Relaxed structures: Fm-3m CaTe(100) on R-3m CuInO2(01-12)

2 cells of CaTe(100) on 2 of CuInO2(01-12), with [010] along [01-1-1]; the film is strained by +3.8% and −4.2% in the plane and +0.4% along its normal. The learned potential PET-MAD placed the film on the substrate, for up to three pairs of terminations. DFT then relaxed up to 6 Å on each side of the interface, with the rest of the substrate held and the rest of the film rigid, and the same atoms of each slab alone.

The interface (12 Ca, 18 Cu, 18 In, 36 O and 12 Te atoms), relaxed in r2SCAN+rVV10:
96
Lattice="0 6.0915 0 -6.5986 0 0 0 0 56" pbc="T T F"
O -3.299 0.641 7.462
O 0 0.641 7.462
In -4.949 1.771 8.063
In -1.65 1.771 8.063
Cu -3.299 5.005 8.058
Cu 0 5.005 8.058
O -6.598 3.211 8.485
O -3.299 3.211 8.485
O -4.949 1.597 10.21
O -1.65 1.597 10.21
In -3.3 2.924 10.673
In 0 2.924 10.673
Cu -4.947 5.954 10.773
Cu -1.647 5.954 10.773
O -4.949 4.205 11.268
O -1.65 4.205 11.268
O -3.299 2.47 12.821
O 0 2.47 12.821
Cu -3.299 0.731 13.393
Cu 0 0.731 13.393
In -4.949 3.776 13.393
In -1.65 3.776 13.393
O -3.299 5.083 13.966
O 0 5.083 13.966
O -4.949 3.364 15.535
O -1.65 3.364 15.535
Cu -4.949 1.624 16.107
Cu -1.65 1.624 16.107
In -3.299 4.67 16.107
In 0 4.67 16.107
O -4.949 5.976 16.68
O -1.65 5.976 16.68
O -3.299 4.257 18.249
O 0 4.257 18.249
Cu -3.299 2.518 18.821
Cu 0 2.518 18.821
In -4.949 5.563 18.821
In -1.65 5.563 18.821
O -3.299 0.778 19.394
O 0 0.778 19.394
O -4.949 5.151 20.963
O -1.65 5.151 20.963
In -3.299 0.365 21.535
In 0 0.365 21.535
Cu -4.949 3.411 21.535
Cu -1.65 3.411 21.535
O -4.949 1.672 22.108
O -1.65 1.672 22.108
O -3.299 6.044 23.677
O 0 6.044 23.677
In -4.949 1.259 24.249
In -1.65 1.259 24.249
Cu -3.299 4.304 24.249
Cu 0 4.304 24.249
O -3.299 2.565 24.822
O 0 2.565 24.822
O -4.949 0.833 26.4
O -1.65 0.856 26.373
In -3.282 2.155 26.956
In -0.019 2.155 26.956
Cu -4.95 5.185 26.976
Cu -1.651 5.22 26.956
O -4.95 3.416 27.484
O -1.651 3.494 27.532
O -3.188 1.728 29.101
O -0.115 1.728 29.101
Cu -6.551 6.029 29.494
Cu -3.351 6.029 29.493
In -4.951 2.862 29.594
In -1.652 3.329 29.698
O -6.399 4.33 30.143
O -3.503 4.33 30.142
Ca -4.955 4.605 32.14
Te -4.954 1.52 32.395
Ca -1.655 1.167 32.72
Te -1.654 4.211 32.733
Ca -4.955 1.383 35.722
Te -4.955 4.429 35.679
Te -1.656 1.275 35.781
Ca -1.655 4.321 35.816
Te -4.956 1.329 38.926
Ca -1.657 1.329 38.926
Ca -4.956 4.374 38.926
Te -1.657 4.374 38.926
Ca -4.956 1.329 42.117
Te -1.657 1.329 42.117
Te -4.956 4.374 42.117
Ca -1.657 4.374 42.117
Te -4.953 1.333 45.27
Ca -1.645 1.331 45.329
Ca -4.944 4.377 45.329
Te -1.654 4.379 45.27
Ca -4.95 1.332 48.364
Ca -1.651 4.378 48.364
Te -1.652 1.334 48.541
Te -4.951 4.379 48.541

The strained slab of Fm-3m CaTe(100) alone (12 Ca and 12 Te atoms), relaxed in r2SCAN+rVV10:
24
Lattice="0 6.0915 0 -6.5986 0 0 0 0 30.24" pbc="T T F"
Te -4.957 1.328 7.102
Te -1.657 4.373 7.101
Ca -1.657 1.326 7.28
Ca -4.955 4.372 7.281
Ca -4.955 1.326 10.31
Ca -1.656 4.371 10.309
Te -1.657 1.327 10.371
Te -4.957 4.374 10.372
Te -4.961 1.324 13.524
Ca -1.661 1.324 13.524
Ca -4.961 4.37 13.524
Te -1.661 4.37 13.524
Ca -4.961 1.324 16.715
Te -1.661 1.324 16.715
Te -4.961 4.37 16.715
Ca -1.661 4.37 16.715
Te -4.957 1.329 19.868
Ca -1.649 1.327 19.927
Ca -4.949 4.372 19.927
Te -1.658 4.374 19.868
Ca -4.954 1.327 22.962
Ca -1.655 4.373 22.962
Te -1.656 1.329 23.139
Te -4.955 4.375 23.139
